Relaxed structures: amorphous SiO2/HfO2 with an oxide layer of 75% Y and 25% Be

Each slab has the added oxide between SiO2 below and HfO2 above. Learned potentials melted, quenched and relaxed it. DFT then relaxed only its middle, for up to 12 steps.

A slab (Be2Hf24O107Si24Y6), relaxed in r2SCAN:
163
Lattice="10.5 0 0 0 10.5 0 0 0 29" pbc="T T F"
O 4.412 6.795 5.252
O 7.144 5.593 5.353
O 6.762 8.245 5.392
O 9.366 8.758 5.4
O 7.743 0.365 5.586
O 1.712 7.989 5.582
O 9.973 4.476 5.835
O 1.966 5.513 5.788
Si 6.051 6.814 5.767
Si 2.872 6.86 5.973
Si 7.913 9.271 5.981
O 7.751 3.126 6.131
Si 8.308 4.665 6.157
Si 0.274 8.526 6.22
O 5.55 1.588 6.262
Si 7.18 1.645 6.461
Si 0.908 4.649 6.694
O 0.64 10.018 6.711
O 3.124 0.401 6.812
O 1.903 3.441 7.217
Si 4.538 0.977 7.38
O 5.881 6.712 7.379
O 10.245 7.582 7.42
O 8.402 5.485 7.554
O 3.268 7.054 7.55
O 7.734 9.245 7.629
Si 1.796 0.036 7.682
O 4.245 4.676 7.755
O 7.498 1.3 8.039
O 0.429 5.288 8.126
Si 4.544 6.226 8.137
Si 3.195 3.532 8.229
Si 9.655 6.299 8.205
O 5.365 10.351 8.23
O 4.045 2.17 8.338
O 1.057 1.199 8.577
Si 6.973 10.341 8.588
O 2.264 9.379 8.728
O 2.703 3.883 9.744
O 4.652 6.529 9.718
O 9.07 6.613 9.671
O 7.155 9.993 10.095
Si 1.38 1.134 10.203
O 6.815 5.01 10.279
Si 1.835 8.973 10.256
O 1.211 7.529 10.383
O 2.949 1.218 10.525
O 0.632 2.468 10.819
Si 8.018 6.047 10.776
O 0.857 10.188 10.758
Si 5.585 5.985 10.968
Y 4.47 2.636 11.094
Si 1.686 3.688 11.053
O 6.819 7.163 11.181
O 3.192 8.993 11.303
Y 5.673 9.557 11.441
O 0.928 5.018 11.489
Be 1.278 6.522 11.488
O 4.741 4.822 11.742
O 5.709 1.2 12.015
O 8.809 5.503 12.037
O 2.699 3.271 12.249
O 4.758 7.276 12.413
O 8.172 0.604 12.594
Be 7.028 1.689 12.704
Si 3.321 8.047 12.652
O 2.153 6.952 12.76
O 7.115 3.104 13.428
Y 9.781 4.317 13.44
O 6.605 9.084 13.37
Y 3.288 4.966 13.532
Si 8.005 9.905 13.624
O 9.083 8.666 13.822
O 6.479 5.698 13.931
O 3.739 8.839 14.001
O 1.243 4.758 14.34
Si 6.366 4.135 14.434
Hf 5.779 7.479 14.396
O 4.767 3.827 14.682
O 9.618 6.089 14.86
O 7.812 0.192 15.028
O 9.284 2.718 15.133
Si 9.118 7.616 15.077
O 4.055 6.563 15.251
Si 8.821 1.267 15.701
O 7.645 7.601 15.785
O 1.917 9.7 15.82
O 10.125 0.384 16.022
O 6.862 4.24 16
Hf 1.055 5.822 16.019
O 10.32 8.158 16.058
Hf 3.463 8.497 16.091
O 5.443 8.642 16.125
Si 0.478 9.637 16.489
O 2.433 4.488 16.715
Y 4.683 4.591 16.869
O 7.948 1.623 17.015
Y 8.719 3.835 17.14
O 2.177 7.206 17.125
O 10.472 5.182 17.458
Hf 6.802 8.137 17.684
O 5.666 6.424 18.03
O 10.459 2.618 18.07
O 0.55 9.574 18.127
O 5.327 2.766 18.156
O 3.438 9.343 18.157
O 6.111 9.936 18.36
Hf 1.517 3.818 18.492
O 8.472 8.535 18.599
Hf 6.85 1.435 18.66
Hf 1.904 8.144 18.873
O 2.627 2.311 19.118
O 7.97 3.166 19.105
O 3.434 4.838 19.136
O 8.336 0.696 19.812
Hf 4.692 9.53 19.789
Hf 9.679 9.627 19.819
Hf 9.687 2.424 19.92
Hf 4.299 2.9 19.874
Hf 4.766 6.172 19.894
O 3.376 7.753 20.102
O 5.356 1.013 20.239
O 0.524 4.065 20.238
O 5.892 7.979 20.225
O 0.35 0.785 20.343
O 0.504 8.09 20.282
O 5.639 4.442 20.411
O 4.479 2.643 21.994
O 9.733 2.642 21.97
O 4.478 6.143 21.993
O 9.731 6.141 21.97
O 4.478 9.642 21.994
O 9.731 9.641 21.97
O 1.761 2.635 22.179
O 7.006 2.644 22.178
O 1.76 6.137 22.177
O 7.005 6.142 22.178
O 1.761 9.638 22.18
O 7.003 9.643 22.18
Hf 0.646 0.887 22.458
Hf 5.891 0.893 22.475
Hf 0.646 4.386 22.455
Hf 5.891 4.392 22.476
Hf 0.645 7.888 22.455
Hf 5.891 7.891 22.476
Hf 3.226 2.636 23.577
Hf 8.483 2.641 23.558
Hf 3.225 6.136 23.575
Hf 8.483 6.14 23.558
Hf 3.226 9.636 23.577
Hf 8.482 9.641 23.558
O 4.521 0.89 23.95
O 9.774 0.891 23.926
O 9.777 4.388 23.926
O 9.775 7.892 23.925
O 2.078 0.886 23.998
O 7.335 0.894 23.993
O 2.078 4.387 23.993
O 4.521 4.39 23.951
O 7.337 4.393 23.994
O 2.078 7.886 23.994
O 4.521 7.888 23.95
O 7.336 7.891 23.992

A slab (Be2Hf24O107Si24Y6), relaxed in r2SCAN:
163
Lattice="10.5 0 0 0 10.5 0 0 0 28" pbc="T T F"
O 4.008 6.889 5.197
O 0.987 2.714 5.334
O 1.86 5.415 5.323
O 1.375 8.033 5.38
O 0.278 0.039 5.527
O 5.607 4.732 5.567
O 6.736 7.254 5.581
O 9.162 8.438 5.734
Si 2.464 6.873 5.793
O 5.872 1.86 5.918
Si 5.41 6.345 5.891
Si 0.933 4.253 5.956
Si 0.179 8.973 6.034
O 9.908 4.815 6.062
Si 1.073 1.298 6.186
O 6.916 9.828 6.18
O 2.594 0.757 6.407
Si 6.163 3.413 6.384
O 7.766 3.491 6.403
Si 7.649 8.38 6.372
Si 6.219 0.589 6.915
Si 8.824 4.387 7.202
O 2.664 7.051 7.413
O 1.383 4.031 7.486
O 5.21 6.527 7.489
O 4.829 0.07 7.611
O 0.377 8.959 7.632
O 0.527 1.597 7.716
Si 3.307 0.58 7.862
O 5.564 3.476 7.885
O 8.032 5.595 7.882
O 7.292 1.156 8.027
O 7.77 8.082 7.982
Si 3.836 6.4 8.34
O 9.531 3.603 8.442
O 3.392 2.081 8.485
Si 0.557 3.048 8.464
O 3.46 4.846 8.463
Si 4.21 3.451 8.748
O 2.446 10.055 8.825
Si 7.935 6.794 8.949
Si 1.027 9.35 9.051
Si 7.401 0.977 9.636
O 4.12 7.03 9.813
O 0.173 10.459 9.819
O 6.677 6.44 9.872
O 0.937 3.062 10.01
O 9.209 6.936 9.953
O 1.09 8.018 10.007
O 8.638 1.949 10.062
O 4.558 3.54 10.311
O 8.184 10.161 10.309
O 6.059 1.184 10.501
Si 9.486 0.649 10.62
Si 5.43 6.873 10.796
Si 10.402 7.401 10.931
Si 0.974 2.408 11.498
O 2.311 1.579 11.551
O 5.832 8.1 11.711
Si 4.919 4.005 11.79
O 10.231 1.381 11.872
O 5.187 5.607 11.865
O 0.379 6.158 11.891
O 9.971 8.619 11.944
Si 6.07 1.481 12.12
O 6.206 3.126 12.27
Be 3.278 1.866 12.643
O 0.83 3.64 12.59
O 4.631 0.998 12.735
O 3.724 3.538 12.789
O 7.235 0.775 12.945
Si 0.494 5.12 13.149
Si 9.924 8.825 13.555
Y 6.342 7.783 13.724
O 4.191 7.95 14.047
O 2.392 1.541 14.138
O 9.631 5.001 14.075
O 8.413 8.711 14.081
O 10.393 10.33 14.13
Be 1.431 0.305 14.191
O 1.768 5.506 14.183
O 0.431 7.769 14.214
Hf 2.401 7.538 14.574
Y 4.232 0.084 14.71
Y 8.103 0.391 14.79
O 2.216 9.59 14.84
Y 3.141 3.535 14.858
O 6.644 5.811 15.037
O 6.16 9.475 15.229
O 7.528 2.613 15.333
Hf 8.134 4.413 15.28
O 4.821 2.232 15.361
O 2.107 7.408 16.538
O 1.805 3.885 16.72
O 4.296 4.51 16.655
O 9.819 0.796 16.801
O 9.627 4.003 16.767
Y 0.773 9.419 16.756
O 7.167 0.545 16.903
O 1.976 0.852 16.884
Hf 5.701 5.96 16.893
O 4.625 7.698 16.896
O 9.889 7.683 16.887
O 4.664 0.364 17.024
Hf 5.958 2.211 16.953
Y 0.59 5.835 16.971
Hf 0.734 2.308 17.344
O 7.066 4.453 17.254
Hf 6.016 9.253 17.316
O 7.1 7.331 17.475
Hf 8.578 0.618 18.444
Hf 3.27 4.149 18.422
Hf 3.284 7.59 18.43
O 2.224 9.306 18.448
Hf 3.277 0.593 18.462
Hf 8.561 3.964 18.532
Hf 8.762 7.796 18.484
O 7.43 2.32 18.637
O 2.119 5.848 18.606
O 4.688 2.458 18.675
O 7.478 9.435 18.736
O 2.126 2.414 18.832
O 9.61 5.837 18.845
O 9.95 2.414 18.933
O 4.75 5.84 18.875
O 9.989 9.472 18.889
O 4.707 9.296 18.977
O 3.548 0.626 20.584
O 8.798 0.629 20.572
O 3.548 4.125 20.584
O 8.802 4.131 20.569
O 3.544 7.633 20.584
O 8.798 7.64 20.57
O 0.83 0.63 20.775
O 6.076 0.627 20.778
O 0.83 4.128 20.771
O 6.076 4.131 20.77
O 0.827 7.632 20.777
O 6.074 7.63 20.771
Hf 4.962 2.378 21.064
Hf 10.215 2.378 21.055
Hf 4.961 5.88 21.064
Hf 10.217 5.88 21.053
Hf 4.959 9.379 21.067
Hf 10.213 9.382 21.057
Hf 2.299 0.627 22.17
Hf 7.553 0.628 22.16
Hf 2.298 4.125 22.168
Hf 7.552 4.131 22.154
Hf 2.297 7.629 22.17
Hf 7.551 7.631 22.156
O 3.596 2.375 22.54
O 8.846 2.381 22.525
O 3.596 5.878 22.54
O 8.849 5.883 22.522
O 3.595 9.378 22.545
O 8.847 9.382 22.533
O 1.151 2.379 22.591
O 6.406 2.383 22.585
O 1.154 5.877 22.586
O 6.407 5.881 22.584
O 1.152 9.38 22.591
O 6.405 9.377 22.589

A slab (Be2Hf24O107Si24Y6), relaxed in r2SCAN:
163
Lattice="10.5 0 0 0 10.5 0 0 0 29" pbc="T T F"
O 7.545 0.778 5.276
O 10.329 0.141 5.392
O 1.851 8.677 5.504
O 4.796 1.503 5.62
O 2.401 5.958 5.722
O 2.276 0.732 5.77
O 6.737 3.185 5.788
Si 8.825 0.057 6.004
Si 6.364 1.635 6.033
O 4.416 7.71 6.005
O 8.548 8.969 5.999
Si 1.202 10.078 6.097
O 6.147 5.694 6.2
Si 2.773 7.508 6.157
O 2.776 3.269 6.28
Si 3.366 1.736 6.387
O 0.393 4.509 6.736
Si 2.027 4.667 6.69
Si 6.69 4.343 6.9
O 9.346 6.672 6.94
Si 5.548 6.995 6.961
Si 8.456 7.984 7.265
O 8.212 4.478 7.443
O 8.913 0.657 7.536
O 6.854 7.806 7.473
O 6.475 1.238 7.615
Si 9.656 5.201 7.551
O 0.888 9.844 7.688
O 2.497 7.604 7.757
O 3.584 1.217 7.902
O 5.593 3.934 8.043
O 2.55 5.073 8.178
O 4.798 6.534 8.322
Si 7.773 1.135 8.599
O 9.142 8.653 8.57
Si 3.217 6.475 8.668
Si 0.05 9.358 8.99
O 10.115 5.268 9.099
O 8.362 2.483 9.227
Si 4.014 0.909 9.389
O 7.305 0.022 9.689
Si 5.498 3.565 9.661
O 4.728 10.038 9.759
O 10.118 0.139 9.944
O 5.045 2.053 9.898
O 0.923 8.454 9.987
O 2.588 0.98 10.145
O 2.9 6.877 10.229
O 4.309 4.474 10.329
O 6.11 8.015 10.362
Si 6.158 9.595 10.448
O 1.53 4.116 10.543
Si 0.132 4.943 10.574
O 6.805 3.758 10.675
Si 8.309 3.026 10.757
Si 1.567 7.487 11.104
O 9.399 4.121 11.215
Si 2.961 4.192 11.323
O 0.47 6.293 11.38
Si 9.811 0.483 11.51
O 8.714 1.716 11.64
Si 2.406 1.293 11.697
Y 5.245 6.567 11.745
O 3.04 2.744 12.017
O 0.83 0.995 12.088
O 6.333 9.941 12.059
O 3.2 5.375 12.331
O 9.348 9.728 12.39
O 7.175 6.837 12.526
O 1.889 8.085 12.56
O 3.253 0.325 12.657
Hf 7.797 8.494 13.153
Y 5.096 0.023 13.842
O 4.522 7.019 13.752
Y 1.606 10.149 14.002
Y 2.419 6.22 14.17
O 1.95 4.185 14.534
O 8.934 7.67 14.536
O 6.402 8.92 14.558
O 0.036 1.246 14.752
O 3.654 9.3 15.048
O 0.308 9.235 15.411
Hf 5.127 7.633 15.539
O 2.457 1.107 15.644
Hf 1.105 2.825 15.587
O 7.137 3.106 15.738
O 5.302 1.031 15.827
Si 9.887 7.943 15.768
O 7.922 0.669 15.943
O 9.914 3.905 15.86
O 3.523 6.32 16.129
Be 8.459 3.721 16.159
O 0.299 6.718 16.194
Si 6.706 1.669 16.342
Hf 9.795 0.343 16.357
O 6.464 6.404 16.446
Hf 3.51 10.391 16.839
O 9.065 8.762 16.999
O 0.246 1.712 17.422
O 1.804 3.796 17.377
O 4.92 8.813 17.361
O 4.992 3.893 17.606
O 1.944 9.405 17.633
Hf 3.306 5.154 17.698
Y 10.443 5.21 17.734
O 8.341 4.171 17.751
O 6.643 1.786 18.004
Hf 6.542 5.228 17.967
O 3.663 1.209 18.48
O 1.854 6.248 18.57
O 8.851 0.556 18.652
O 4.737 6.151 18.731
Hf 8.72 9.089 18.914
Y 1.648 2.267 19.023
O 9.658 6.928 19.038
Hf 5.006 2.549 19.114
Hf 8.507 2.522 19.098
Hf 1.591 8.131 19.09
Hf 5.256 7.986 19.17
O 7.11 6.588 19.369
O 10.25 3.527 19.596
O 6.82 3.614 19.73
O 3.362 3.68 19.652
O 3.421 8.725 19.732
O 6.856 9.184 19.684
O 0.014 9.268 19.748
Be 8.512 6.643 20.005
O 1.607 2.476 21.324
O 5.108 2.476 21.321
O 8.61 2.478 21.319
O 1.6 7.727 21.316
O 5.109 7.726 21.316
O 8.619 7.728 21.316
O 1.605 5.002 21.512
O 5.107 5.001 21.513
O 8.608 5.004 21.508
O 1.607 10.255 21.511
O 5.108 10.251 21.512
O 8.61 10.254 21.508
Hf 3.355 3.887 21.806
Hf 6.858 3.888 21.803
Hf 10.356 3.885 21.804
Hf 3.355 9.14 21.799
Hf 6.861 9.139 21.798
Hf 10.358 9.136 21.801
Hf 1.607 1.221 22.906
Hf 5.109 1.223 22.903
Hf 8.61 1.221 22.901
Hf 1.605 6.474 22.9
Hf 5.108 6.473 22.9
Hf 8.61 6.473 22.899
O 3.357 0.075 23.327
O 6.859 0.074 23.326
O 10.358 0.07 23.329
O 3.358 2.516 23.279
O 6.859 2.515 23.274
O 10.354 2.513 23.277
O 3.356 5.327 23.328
O 6.858 5.326 23.326
O 10.355 5.322 23.328
O 3.354 7.767 23.267
O 6.86 7.766 23.268
O 10.358 7.765 23.279

A slab (Be2Hf24O107Si24Y6), relaxed in r2SCAN:
163
Lattice="10.5 0 0 0 10.5 0 0 0 28" pbc="T T F"
O 6.318 6.711 5.044
O 3.939 5.173 5.067
O 8.316 8.392 5.223
O 1.421 1.264 5.298
O 9.181 1.003 5.364
O 1.202 4.577 5.362
O 3.978 0.631 5.499
O 5.67 9.144 5.531
O 0.269 9.429 5.499
O 8.992 4.563 5.561
O 10.44 6.802 5.57
O 6.534 1.057 5.723
Si 5.37 5.598 5.736
Si 6.825 8.054 5.805
Si 0.126 0.5 5.882
O 6.305 4.277 5.892
Si 9.786 8.22 5.929
Si 2.709 4.539 5.955
Si 10.389 5.257 6.043
Si 5.329 0.082 6.173
Si 2.78 1.459 6.167
O 3.137 3.019 6.252
Si 7.97 1.132 6.446
Si 7.769 4.099 6.551
O 8.038 2.604 7.081
O 4.993 6.322 7.136
O 2.613 5.385 7.339
O 7.034 8.044 7.434
O 0.086 0.824 7.494
O 9.595 8.329 7.544
O 8.042 10.459 7.558
O 2.591 0.856 7.668
O 10.423 5.112 7.678
O 5.168 0.045 7.796
O 7.86 4.992 7.9
Si 8.206 8.943 8.123
Si 3.793 6.082 8.18
Si 1.27 0.757 8.595
Si 9.235 4.966 8.77
O 3.628 7.552 8.922
O 1.275 9.687 9.068
Si 5.066 0.818 9.226
O 4.364 2.281 9.19
O 4.149 4.991 9.339
O 9.415 3.654 9.706
O 8.187 8.918 9.712
O 1.143 1.792 9.771
O 8.887 6.181 9.793
O 4.153 10.197 9.976
O 6.449 0.924 10.065
Si 3.916 8.614 10.112
Si 4.16 3.585 10.189
O 0.845 7.143 10.342
Si 1.019 8.718 10.32
O 2.655 3.522 10.933
O 2.559 8.72 11.043
O 5.015 8.158 11.206
Si 8.787 9.063 11.21
O 10.362 9.457 11.202
Si 1.605 2.278 11.276
Si 9.269 3.392 11.315
Si 8.28 6.172 11.292
O 5.208 3.517 11.366
O 6.663 6.109 11.372
Si 7.048 1.066 11.583
O 8.114 2.306 11.639
O 0.214 2.906 11.883
O 7.944 10.221 11.923
O 2.256 1.032 12.03
O 8.888 4.835 12.005
O 8.67 7.618 11.973
Y 2.045 6.556 12.102
Si 5.49 6.899 12.177
O 4.159 5.983 12.382
O 5.916 1.078 12.737
Y 3.355 9.999 12.963
Y 4.347 3.887 13.322
O 2.086 8.318 13.489
O 5.987 7.485 13.567
O 2.452 3.076 13.785
O 1.169 5.673 13.791
Y 6.214 1.091 14.918
O 4.298 10.333 14.931
Hf 1.482 4.166 15.014
O 9.271 6.751 15.024
O 5.318 3.082 15.054
Y 0.881 7.538 15.1
Y 7.422 7.823 15.126
O 7.877 9.944 15.269
O 9.895 3.922 15.464
O 3.328 4.981 15.542
Be 9.583 5.499 15.899
O 0.751 5.724 16.515
O 7.675 1.729 16.633
O 2.785 8.225 16.589
O 0.17 9.031 16.593
Hf 4.212 3.436 16.786
O 5.48 8.347 16.756
O 5.001 1.345 16.933
O 10.234 1.413 16.892
O 2.299 2.584 16.905
O 5.539 5.212 16.915
Hf 4.079 9.891 16.883
Hf 8.984 10.192 16.932
Hf 9.094 3.13 17.119
O 8.601 5.291 17.236
O 8.269 8.169 17.244
Hf 3.892 6.535 17.282
O 3.082 4.796 18.026
Be 8.838 6.831 18.045
O 2.424 10.398 18.047
Hf 1.182 1.519 18.246
Hf 1.224 8.688 18.291
Hf 6.428 1.531 18.384
Hf 1.217 5.337 18.431
Hf 6.745 5.035 18.489
Hf 6.611 8.478 18.49
O 7.639 10.335 18.455
O 7.715 3.234 18.661
O 5.164 3.266 18.733
O 0.106 3.397 18.652
O 2.351 7.012 18.684
O 10.284 6.932 18.779
O 5.128 10.147 18.793
O 5.096 6.863 18.88
O 10.43 10.292 18.866
O 7.628 6.753 19.053
O 1.016 1.568 20.502
O 6.267 1.568 20.504
O 1.017 5.077 20.5
O 6.267 5.074 20.504
O 1.019 8.575 20.501
O 6.268 8.574 20.504
O 3.74 1.578 20.698
O 8.989 1.579 20.697
O 3.74 5.077 20.698
O 8.988 5.078 20.696
O 3.74 8.577 20.697
O 8.991 8.576 20.697
Hf 4.854 3.328 20.99
Hf 10.103 3.329 20.987
Hf 4.855 6.829 20.987
Hf 10.105 6.827 20.985
Hf 4.855 10.327 20.987
Hf 10.105 10.328 20.985
Hf 2.269 1.574 22.086
Hf 7.52 1.575 22.088
Hf 2.268 5.076 22.086
Hf 7.52 5.076 22.088
Hf 2.269 8.576 22.086
Hf 7.521 8.575 22.087
O 0.977 3.329 22.456
O 3.417 3.326 22.514
O 6.226 3.326 22.462
O 8.668 3.328 22.514
O 0.976 6.829 22.458
O 3.417 6.826 22.512
O 6.226 6.83 22.46
O 8.668 6.825 22.512
O 0.976 10.327 22.458
O 3.417 10.327 22.511
O 6.227 10.328 22.46
O 8.668 10.326 22.51

A slab (Be2Hf24O107Si24Y6), relaxed in r2SCAN:
163
Lattice="10.5 0 0 0 10.5 0 0 0 29" pbc="T T F"
O 1.486 5.811 5.21
O 1.448 0.438 5.503
O 2.027 2.975 5.466
O 0.643 8.482 5.566
O 9.312 0.175 5.884
O 3.98 1.221 5.881
Si 1.259 4.335 5.923
O 6.756 0.891 6.047
O 10.128 4.132 5.963
Si 1.515 7.2 6.119
O 5.111 9.277 6.127
Si 0.287 9.986 6.126
Si 2.407 1.551 6.199
O 3.102 7.544 6.333
Si 5.26 0.381 6.452
Si 8.188 0.898 6.859
Si 4.492 8.036 7.011
O 7.865 5.227 7.139
O 8.543 2.497 7.185
Si 9.067 4.085 7.218
O 5.612 6.841 7.206
O 1.867 4.511 7.426
O 0.76 6.857 7.525
O 0.387 9.993 7.749
O 2.063 1.444 7.83
Si 6.961 6.324 8.005
O 5.217 0.581 8.052
O 8.077 10.421 8.204
Si 0.943 5.465 8.346
O 7.754 7.709 8.438
O 10.018 4.666 8.469
O 4.125 8.691 8.467
Si 0.948 0.635 8.75
Si 7.753 9.17 9.149
Si 4.861 9.972 9.161
O 10.261 1.619 9.331
O 6.918 5.537 9.472
O 1.796 5.517 9.687
O 6.273 9.41 9.77
O 1.531 10.359 10.004
O 8.741 3.666 10.315
O 8.899 9.036 10.284
Si 8.124 5.126 10.524
O 4.04 10.456 10.472
Si 9.491 2.233 10.67
O 9.112 6.415 10.738
O 4.038 6.392 10.977
Si 2.659 5.58 11.052
Si 2.594 10.333 11.201
O 8.412 1.339 11.414
Si 8.994 7.898 11.42
O 0.201 2.558 11.709
O 3.007 4.087 11.692
O 7.363 5.094 11.978
O 1.56 6.361 11.97
O 2.354 8.924 11.962
O 2.335 1.051 12.231
O 7.567 7.999 12.264
Y 5.517 6.628 12.437
O 10.266 8.208 12.372
Si 1.335 7.82 12.585
Be 7.855 1.394 12.839
Si 1.059 1.881 12.886
Si 3.13 3.879 13.327
O 7.437 0.029 13.492
Si 7.453 4.479 13.518
O 7.818 2.906 13.596
Si 7.101 8.977 13.601
O 1.718 3.126 13.731
O 5.52 8.515 13.707
O 3.427 5.435 13.761
O 6.029 5.111 13.934
O 0.332 0.969 13.97
O 1.779 7.653 14.133
O 4.106 3.075 14.319
Be 2.853 6.6 14.465
O 8.554 5.123 14.595
O 7.89 8.241 14.791
O 4.614 0.757 15.74
Y 9.96 10.446 15.668
Y 2.721 1.721 15.818
Y 4.853 4.784 15.831
O 3.493 6.953 15.774
O 10.164 8.228 15.752
Y 4.51 9.065 15.816
O 8.34 1.445 15.915
Hf 8.586 3.395 15.893
Hf 8.66 6.895 16.004
O 0.127 3.239 16.091
O 1.746 9.918 16.093
O 6.565 3.304 16.211
O 0.733 5.843 16.349
O 6.69 6.316 16.41
Hf 1.551 7.779 16.369
Hf 6.361 1.299 16.749
O 2.668 3.943 16.672
O 6.325 9.603 16.72
Si 1.059 4.324 16.853
O 8.631 4.75 17.57
O 3.257 8.596 17.726
O 10.445 0.673 17.768
O 8.461 7.715 17.945
O 2.85 1.069 17.962
O 5.047 4.842 18.108
O 0.784 8.131 18.154
O 7.688 0.577 18.26
Hf 6.77 5.744 18.305
O 5.415 1.919 18.357
Hf 1.593 10.043 18.374
O 0.867 4.164 18.471
Hf 6.938 9.166 18.572
O 5.823 7.415 18.891
Y 3.143 4.44 19.131
Hf 9.277 0.806 19.456
Hf 4.153 1.037 19.543
Hf 9.615 4.619 19.559
Hf 9.862 7.957 19.618
Hf 4.035 8.081 19.559
O 5.355 9.808 19.581
O 8.818 2.726 19.903
O 0.231 9.843 19.903
O 8.034 5.928 19.964
O 0.159 6.234 19.965
O 3.075 6.393 19.995
O 2.872 9.784 20.035
O 3.031 2.604 20.134
O 8.273 9.492 20.07
O 4.191 0.951 21.706
O 9.438 0.96 21.695
O 4.195 4.453 21.704
O 9.44 4.458 21.698
O 4.195 7.945 21.709
O 9.442 7.954 21.699
O 1.664 0.946 21.89
O 6.91 0.961 21.898
O 1.664 4.445 21.892
O 6.912 4.463 21.903
O 1.668 7.944 21.897
O 6.913 7.957 21.902
Hf 2.78 2.697 22.184
Hf 8.026 2.71 22.183
Hf 2.783 6.194 22.187
Hf 8.028 6.209 22.187
Hf 2.781 9.697 22.189
Hf 8.025 9.71 22.181
Hf 0.191 0.948 23.279
Hf 5.442 0.956 23.292
Hf 0.192 4.446 23.282
Hf 5.441 4.456 23.294
Hf 0.193 7.946 23.283
Hf 5.444 7.953 23.296
O 1.34 2.694 23.705
O 4.148 2.705 23.661
O 6.591 2.707 23.714
O 9.398 2.706 23.655
O 1.337 6.193 23.706
O 4.145 6.197 23.669
O 6.59 6.209 23.72
O 9.396 6.204 23.66
O 1.336 9.696 23.706
O 4.145 9.703 23.668
O 6.588 9.707 23.711
O 9.395 9.709 23.653

A slab (Be2Hf24O107Si24Y6), relaxed in r2SCAN:
163
Lattice="10.5 0 0 0 10.5 0 0 0 29" pbc="T T F"
O 3.78 10.468 5.285
O 1.109 0.936 5.364
O 6.567 9.819 5.544
O 9.047 0.356 5.575
O 8.426 7.992 5.702
Si 2.573 0.771 6.045
Si 8.095 9.594 6.076
Si 10.237 1.318 6.199
O 10.096 2.97 6.209
O 6.473 6.124 6.201
Si 5.128 10.182 6.209
O 3.135 2.263 6.383
O 8.878 5.301 6.448
Si 7.968 6.648 6.558
O 5.051 3.951 6.729
O 5.435 1.147 6.891
O 4.681 8.892 7.094
Si 4.541 2.48 7.179
Si 9.962 4.317 7.171
Si 5.628 5.337 7.352
O 0.673 5.413 7.451
O 2.347 10.496 7.48
O 8.275 9.634 7.689
O 10.433 0.871 7.754
O 2.32 7.533 7.869
O 4.578 6.407 7.959
O 7.896 7.128 8.127
Si 3.906 7.888 8.108
Si 0.96 6.769 8.345
O 10.276 7.886 8.332
Si 1.273 0.52 8.585
O 9.624 3.639 8.618
O 6.603 4.826 8.55
Si 8.754 8.41 8.641
O 4.354 2.448 8.786
O 1.834 1.869 9.233
O 2.6 4.245 9.482
O 4.068 8.545 9.546
Si 3.096 2.719 9.729
O 0.744 10.19 9.873
O 1.128 6.423 9.957
Si 9.506 3.377 10.209
Si 6.797 4.992 10.184
O 8.522 8.624 10.197
O 9.619 1.794 10.646
O 8.019 3.96 10.588
Si 1.683 4.993 10.573
O 7.19 6.481 10.682
O 0.33 4.136 10.876
O 5.385 4.739 11.011
Si 0.018 0.484 11.16
Si 4.205 8.738 11.182
O 3.39 2.372 11.281
Si 8.028 7.643 11.41
O 5.123 9.977 11.541
O 4.767 7.249 11.646
O 2.771 5.423 11.703
O 2.714 8.82 11.781
Y 0.848 8.058 11.9
Si 4.417 5.719 11.961
O 10.017 9.757 12.034
O 1.095 1.197 12.134
O 9.306 6.85 12.056
Si 2.484 1.909 12.617
O 7.438 8.512 12.597
O 7.824 0.763 12.883
Y 5.531 1.087 12.98
O 9.271 4.421 13.179
O 1.79 3.189 13.288
O 0.804 6.303 13.347
Si 9.708 5.934 13.416
O 4.494 5.408 13.53
O 3.437 1.089 13.551
Si 7.754 9.82 13.568
Y 9.964 2.601 13.879
O 6.243 9.907 14.332
Y 2.236 4.91 14.416
O 8.848 9.462 14.706
O 5.905 2.293 14.826
O 9.136 6.54 14.785
O 8.544 2.125 15.443
O 0.487 3.788 15.462
Y 5.446 5.88 15.536
Si 7.085 2.807 15.734
O 7.157 4.455 15.835
O 4.085 7.936 15.796
O 0.871 8.166 15.9
O 3.636 4.661 15.972
Hf 9.418 8.076 16.011
O 6.91 7.612 16.101
Hf 5.736 9.132 16.073
Be 0.67 2.993 16.701
Hf 2.482 8.227 17.043
O 7.131 2.523 17.424
O 6.907 10.182 17.407
O 1.953 2.754 17.546
Y 8.674 4.624 17.526
O 1.984 6.228 17.527
O 1.798 10.193 17.496
O 9.942 2.69 17.673
O 4.89 6.074 17.713
O 4.389 9.849 17.654
O 9.467 6.756 17.764
O 9.443 9.513 17.818
O 4.464 2.78 17.92
Hf 8.441 0.949 17.993
Hf 3.398 4.637 17.961
Hf 3.236 1.083 18.155
Be 8.804 8.054 18.712
O 7.106 4.679 19.006
O 7.266 8.023 19.078
O 1.793 8.156 19.06
Hf 5.98 2.898 19.222
Hf 0.7 6.346 19.184
Hf 0.629 9.844 19.201
Hf 5.87 9.784 19.229
Hf 0.721 2.88 19.322
Hf 5.973 6.425 19.325
O 1.892 4.578 19.426
O 7.167 1.094 19.506
O 9.82 1.029 19.621
O 1.878 1.108 19.607
O 9.898 4.604 19.589
O 4.613 0.976 19.71
O 4.657 4.574 19.763
O 4.775 8.095 19.761
O 9.908 8.076 19.817
O 0.554 2.824 21.375
O 5.808 2.824 21.381
O 0.558 6.32 21.373
O 5.807 6.325 21.381
O 0.557 9.821 21.375
O 5.81 9.821 21.379
O 3.282 2.826 21.577
O 8.528 2.825 21.569
O 3.28 6.327 21.576
O 8.53 6.327 21.568
O 3.279 9.828 21.577
O 8.532 9.825 21.569
Hf 4.396 1.077 21.868
Hf 9.645 1.077 21.857
Hf 4.396 4.578 21.866
Hf 9.644 4.576 21.855
Hf 4.394 8.079 21.867
Hf 9.646 8.076 21.856
Hf 1.809 2.825 22.961
Hf 7.062 2.823 22.963
Hf 1.808 6.324 22.962
Hf 7.063 6.326 22.962
Hf 1.807 9.825 22.963
Hf 7.064 9.822 22.963
O 0.516 1.075 23.33
O 5.77 1.075 23.338
O 0.515 4.576 23.329
O 5.768 4.578 23.338
O 0.514 8.076 23.33
O 5.768 8.08 23.337
O 2.955 1.076 23.392
O 8.211 1.074 23.384
O 2.956 4.576 23.389
O 8.209 4.576 23.381
O 2.954 8.076 23.39
O 8.211 8.074 23.386
